Relaxed point defects in Cs2Cd3TeS3 (Pna21)

Each is one defect in a periodic cell, named by the atoms that it adds and removes. Nearby atoms may have rearranged, and its site needn't be the most stable one. Unless it was free, the lattice is the bulk crystal's, which may come from another functional.

Na in place of one Cd atom (Cd23Cs16NaS24Te8, charge -1), relaxed in r2SCAN+rVV10:
72
Lattice="0 0 -12.7709 0 12.0657 -6.3855 14.6078 0 0" pbc="T T T"
Cs 0.027 10.359 -17.696
S 5.107 10.616 -17.391
S 9.381 10.774 -17.319
Cd 3.468 9.06 -16.132
Cd 10.817 9.058 -16.069
S 2.032 10.608 -14.727
S 9.447 7.462 -14.573
Cs 7.257 4.319 -14.487
Te 5.259 7.53 -14.538
Te 12.57 10.591 -14.503
Cs 0.18 7.52 -14.297
Cs 7.449 10.634 -14.279
S 2.167 4.642 -14.138
S 12.517 4.743 -14.118
Cd 3.754 3.048 -12.878
Cd 11.067 3.024 -12.88
Cd 10.976 6.538 -12.792
Na 3.712 11.45 -12.797
Cd 3.579 6.351 -12.686
Cd 10.878 11.792 -12.687
S 12.442 1.434 -11.39
S 5.165 4.648 -11.412
Te 2.031 1.502 -11.288
Te 9.319 4.569 -11.314
Cs 7.308 7.772 -11.284
Cs 0.073 10.366 -11.291
Cs 7.086 1.462 -11.089
Cs 14.464 4.599 -11.074
S 12.424 7.482 -10.978
S 2.114 7.374 -10.904
S 9.399 10.763 -10.927
S 5.256 10.622 -10.799
Cd 10.844 9.052 -9.686
Cd 10.933 0.497 -9.606
Cd 3.641 5.534 -9.603
Cd 3.61 9.08 -9.646
Cd 11.029 5.764 -9.503
Cd 3.682 0.225 -9.415
S 9.466 7.464 -8.193
S 2.151 10.634 -8.172
Cs 0.003 1.684 -8.069
Cs 7.291 4.301 -8.087
Te 5.3 7.45 -8.078
Te 12.585 10.6 -8.121
Cs 0.207 7.494 -7.884
Cs 7.431 10.62 -7.875
S 5.274 1.358 -7.84
S 9.504 1.451 -7.784
S 2.188 4.547 -7.812
S 12.522 4.735 -7.75
Cd 3.767 2.909 -6.514
Cd 11.081 3.02 -6.499
Cd 10.981 6.528 -6.414
Cd 3.669 11.623 -6.415
Cd 3.577 6.211 -6.305
Cd 10.87 11.794 -6.31
S 12.446 1.432 -4.998
S 5.145 4.55 -4.981
Te 1.983 1.546 -4.85
Te 9.335 4.564 -4.92
Cs 7.326 7.764 -4.896
Cs 7.125 1.448 -4.723
Cs 14.404 4.582 -4.698
S 2.064 7.279 -4.588
S 12.399 7.491 -4.589
Cd 3.755 0.26 -3.175
Cd 10.928 0.497 -3.218
Cd 3.609 5.514 -3.227
Cd 11.026 5.769 -3.104
Cs 14.594 1.731 -1.67
S 5.2 1.349 -1.36
S 9.493 1.452 -1.4

Na in place of one Cd atom (Cd23Cs16NaS24Te8, charge +1), relaxed in r2SCAN+rVV10:
72
Lattice="0 0 -12.7709 0 12.0657 -6.3855 14.6078 0 0" pbc="T T T"
Cs 0.17 10.525 -17.716
S 9.434 10.791 -17.339
S 5.172 10.626 -17.193
Cd 10.869 9.086 -16.09
Cd 3.545 9.073 -15.917
S 2.126 10.836 -14.69
Cs 7.341 4.309 -14.566
S 9.428 7.515 -14.615
Te 12.631 10.664 -14.555
Cs 0.011 7.564 -14.396
S 1.829 4.71 -14.333
Cs 7.451 10.618 -14.293
Te 5.12 7.408 -14.22
Na 3.743 2.928 -14.103
S 12.44 4.763 -14.123
Cd 11.022 3.043 -12.869
Cd 10.91 6.545 -12.819
Cd 3.62 11.631 -12.8
Cd 3.179 6.091 -12.69
Cd 10.924 11.798 -12.706
S 12.505 1.499 -11.384
Te 2.63 2.169 -11.272
S 4.358 3.918 -11.325
Te 9.213 4.581 -11.325
Cs 7.484 7.907 -11.293
Cs 0.032 10.32 -11.299
Cs 7.195 1.414 -11.181
Cs 14.285 4.617 -11.097
S 5.056 10.456 -11.122
S 12.373 7.467 -11.009
S 9.469 10.778 -10.921
S 1.981 7.279 -10.818
Cd 3.539 8.982 -9.669
Cd 10.9 9.054 -9.659
Cd 10.967 0.531 -9.614
Cd 3.823 0.367 -9.479
Cd 3.456 5.549 -9.488
Cd 10.974 5.752 -9.519
Te 5.345 7.353 -8.224
S 9.477 7.46 -8.199
Te 12.663 10.605 -8.118
Cs 0.035 1.788 -8.044
Cs 7.31 4.205 -8.027
S 2.288 10.605 -8.032
S 9.506 1.426 -7.788
S 12.496 4.725 -7.784
Cs 0.126 7.477 -7.783
Cs 7.71 10.447 -7.845
S 5.225 1.358 -7.637
S 2.154 4.595 -7.583
Cd 11.087 3.006 -6.507
Cd 4.068 11.451 -6.481
Cd 10.99 6.521 -6.419
Cd 3.777 3.036 -6.335
Cd 3.639 6.349 -6.261
Cd 10.969 11.811 -6.296
S 12.505 1.443 -5.02
Te 9.329 4.556 -4.945
Te 2.06 1.454 -4.752
S 5.107 4.649 -4.827
Cs 7.259 7.708 -4.78
Cs 7.2 1.363 -4.673
Cs 14.437 4.597 -4.695
S 2.128 7.516 -4.604
S 12.436 7.506 -4.616
Cd 3.868 0.087 -3.151
Cd 11.001 0.515 -3.226
Cd 3.457 5.694 -3.202
Cd 11.012 5.805 -3.147
Cs 14.514 1.775 -1.642
S 5.511 1.002 -1.476
S 9.543 1.419 -1.4

Na in place of one Cd atom (Cd23Cs16NaS24Te8, atomic moments summing to 0.6 μB), relaxed in r2SCAN+rVV10:
72
Lattice="0 0 -12.7709 0 12.0657 -6.3855 14.6078 0 0" pbc="T T T"
Cs 0.194 10.561 -17.707
S 5.155 10.633 -17.252
S 9.412 10.792 -17.33
Cd 10.869 9.088 -16.095
Cd 3.553 9.079 -15.978
S 9.45 7.509 -14.604
S 2.129 10.745 -14.614
Te 12.629 10.66 -14.561
Cs 7.306 4.317 -14.523
S 1.886 4.72 -14.297
Te 5.157 7.457 -14.302
Cs 0.082 7.581 -14.35
Cs 7.44 10.61 -14.297
S 12.464 4.755 -14.144
Na 3.819 3.01 -13.778
Cd 11.043 3.032 -12.9
Cd 10.938 6.529 -12.816
Cd 3.642 11.583 -12.772
Cd 10.912 11.791 -12.713
Cd 3.338 6.076 -12.649
S 12.481 1.487 -11.392
Te 2.443 1.862 -11.312
S 4.694 4.201 -11.349
Te 9.262 4.556 -11.326
Cs 7.399 7.814 -11.283
Cs 0.043 10.311 -11.284
Cs 7.123 1.446 -11.165
Cs 14.39 4.597 -11.133
S 5.094 10.477 -11.067
S 12.403 7.451 -11.004
S 9.455 10.747 -10.939
S 2.026 7.302 -10.836
Cd 10.887 9.031 -9.677
Cd 10.947 0.539 -9.618
Cd 3.538 8.996 -9.639
Cd 3.543 5.515 -9.524
Cd 11.016 5.726 -9.521
Cd 3.788 0.321 -9.447
Te 5.337 7.406 -8.154
S 9.481 7.434 -8.215
Cs 0.065 1.77 -8.095
Cs 7.263 4.228 -8.076
S 2.266 10.625 -8.056
Te 12.636 10.583 -8.107
Cs 7.627 10.463 -7.852
S 9.496 1.436 -7.785
S 12.521 4.714 -7.768
Cs 0.162 7.485 -7.805
S 5.218 1.329 -7.63
S 2.175 4.604 -7.626
Cd 11.087 3.007 -6.502
Cd 3.77 3.031 -6.355
Cd 10.996 6.517 -6.427
Cd 3.899 11.695 -6.405
Cd 3.618 6.348 -6.257
Cd 10.935 11.805 -6.299
S 12.491 1.429 -5.021
Te 9.319 4.562 -4.951
S 5.109 4.644 -4.854
Te 2.045 1.439 -4.798
Cs 7.263 7.727 -4.788
Cs 7.188 1.379 -4.676
Cs 14.456 4.591 -4.674
S 2.097 7.489 -4.594
S 12.431 7.506 -4.621
Cd 10.994 0.485 -3.228
Cd 3.483 5.673 -3.192
Cd 11.015 5.802 -3.152
Cd 3.847 0.127 -3.127
Cs 14.58 1.733 -1.626
S 5.499 1.063 -1.492
S 9.534 1.417 -1.416

Na in place of one Cd atom (Cd23Cs16NaS24Te8, charge +3), loosely relaxed in r2SCAN+rVV10:
72
Lattice="0 0 -12.7709 0 12.0657 -6.3855 14.6078 0 0" pbc="T T T"
Cd 10.941 11.885 -19.053
Cs 14.51 10.261 -17.74
S 5.17 10.514 -17.306
S 9.461 10.846 -17.286
Cd 3.592 8.77 -16.571
Cd 10.884 9.149 -16.001
Cd 10.941 5.878 -15.814
S 9.433 7.588 -14.509
Te 12.726 10.668 -14.486
Cs 7.267 4.343 -14.441
Te 5.209 7.681 -14.359
S 2.634 10.302 -14.292
Cs 7.636 10.681 -14.337
Cs 0.122 7.44 -14.179
S 12.482 4.809 -14.11
S 2.216 4.408 -14.02
S 4.247 9.592 -13.18
Cd 11.054 3.08 -12.869
Cd 10.983 6.594 -12.76
Cd 3.569 6.107 -12.693
Cd 10.935 11.804 -12.683
Cd 3.81 2.883 -12.603
S 12.495 1.511 -11.376
S 5.227 4.594 -11.353
Te 9.305 4.62 -11.316
Cs 7.489 7.771 -11.23
Cs 0.015 10.521 -11.234
Te 2.089 1.245 -11.121
Cs 14.414 4.545 -11.076
Cs 7.274 1.499 -11.005
S 2.092 7.295 -10.987
S 12.461 7.524 -10.96
S 9.382 10.791 -10.943
Cd 10.861 9.084 -9.695
Cd 11.014 0.567 -9.574
Cd 3.698 5.543 -9.614
Cd 11.033 5.808 -9.512
Cd 3.244 8.893 -9.472
Cd 3.956 0.21 -9.352
S 2.212 10.809 -8.288
S 9.441 7.508 -8.208
Cs 7.419 4.436 -8.097
Te 5.292 7.666 -8.127
Te 12.596 10.621 -8.109
Cs 14.508 1.92 -8.008
Cs 0.019 7.414 -7.903
S 9.528 1.458 -7.764
S 2.278 4.649 -7.796
S 5.403 1.425 -7.729
S 12.466 4.764 -7.727
Cs 7.702 10.629 -7.724
Cd 4.006 3.194 -6.633
Cd 11.042 3.038 -6.461
Cd 10.932 6.573 -6.405
Cd 3.744 11.493 -6.356
Cd 3.611 6.372 -6.322
Na 3.729 0.074 -6.148
S 12.465 1.451 -4.983
Te 9.318 4.595 -4.876
S 5.209 4.799 -4.919
Cs 7.505 7.81 -4.886
Te 2.063 2.062 -4.76
Cs 7.298 1.537 -4.663
Cs 14.018 4.621 -4.627
S 12.346 7.547 -4.577
S 1.98 7.095 -4.513
Cd 3.163 4.755 -3.502
Cd 10.938 0.515 -3.206
Cd 3.391 0.869 -2.771
Cs 14.398 1.799 -1.582
S 9.503 1.498 -1.397
S 5.267 1.246 -1.255

Na in place of one Cd atom (Cd23Cs16NaS24Te8, charge +2, atomic moments summing to 0.6 μB), loosely relaxed in r2SCAN+rVV10:
72
Lattice="0 0 -12.7709 0 12.0657 -6.3855 14.6078 0 0" pbc="T T T"
Cs 14.466 10.208 -17.792
S 5.321 10.332 -17.837
S 9.433 10.706 -17.249
Cd 3.752 8.825 -16.822
Cd 10.903 9.006 -16.01
S 9.447 7.449 -14.53
Te 12.716 10.584 -14.512
Cs 7.091 4.466 -14.403
Cs 14.577 7.368 -14.31
Te 4.759 7.966 -14.332
Cs 7.624 10.55 -14.213
S 1.999 4.514 -14.127
S 12.472 4.636 -14.127
Cd 3.54 2.871 -12.902
Cd 11.01 2.943 -12.912
Cd 3.852 11.233 -12.876
Cd 10.915 6.412 -12.764
Cd 3.347 6.231 -12.657
Cd 10.95 11.727 -12.684
S 12.462 1.39 -11.417
S 4.902 4.515 -11.364
Te 9.253 4.459 -11.321
Cs 7.314 7.684 -11.282
Te 1.995 1.123 -11.177
Cs 7.11 1.294 -11.121
Cs 14.389 4.489 -11.145
Cs 14.435 10.211 -11.147
S 12.381 7.345 -10.96
S 9.427 10.672 -10.966
S 1.95 7.359 -10.872
S 5.156 10.538 -10.904
Cd 10.807 8.938 -9.696
Cd 10.961 0.46 -9.604
Cd 3.585 5.798 -9.555
Cd 3.454 9.056 -9.631
Na 3.772 2.762 -9.474
Cd 10.976 5.654 -9.491
S 4.621 0.199 -8.663
S 9.43 7.391 -8.175
S 2.05 10.644 -8.215
Cs 14.363 1.827 -8.147
Cs 7.469 4.501 -8.054
Te 12.491 10.486 -8.084
Te 5.251 7.516 -8.048
Cs 0.062 7.354 -7.878
Cs 7.528 10.527 -7.903
S 9.545 1.372 -7.756
S 2.297 4.427 -7.804
S 12.445 4.675 -7.686
S 5.564 1.739 -7.637
Cd 3.664 11.497 -6.456
Cd 11.03 2.949 -6.405
Cd 10.918 6.447 -6.372
Cd 3.559 6.202 -6.295
Cd 10.828 11.754 -6.291
Cd 3.778 2.997 -6.141
Te 2.005 1.059 -5.28
S 12.462 1.366 -4.942
Te 9.267 4.466 -4.846
Cs 7.492 7.681 -4.795
Cs 14.361 4.402 -4.666
S 5.052 4.675 -4.74
S 1.928 7.251 -4.622
S 12.383 7.37 -4.558
Cs 7.235 1.367 -4.443
Cd 3.643 0.221 -3.159
Cd 10.908 0.404 -3.197
Cd 3.429 5.632 -3.08
Cd 10.962 5.696 -3.07
Cs 14.526 1.583 -1.767
S 5.084 1.329 -1.423
S 9.434 1.375 -1.401
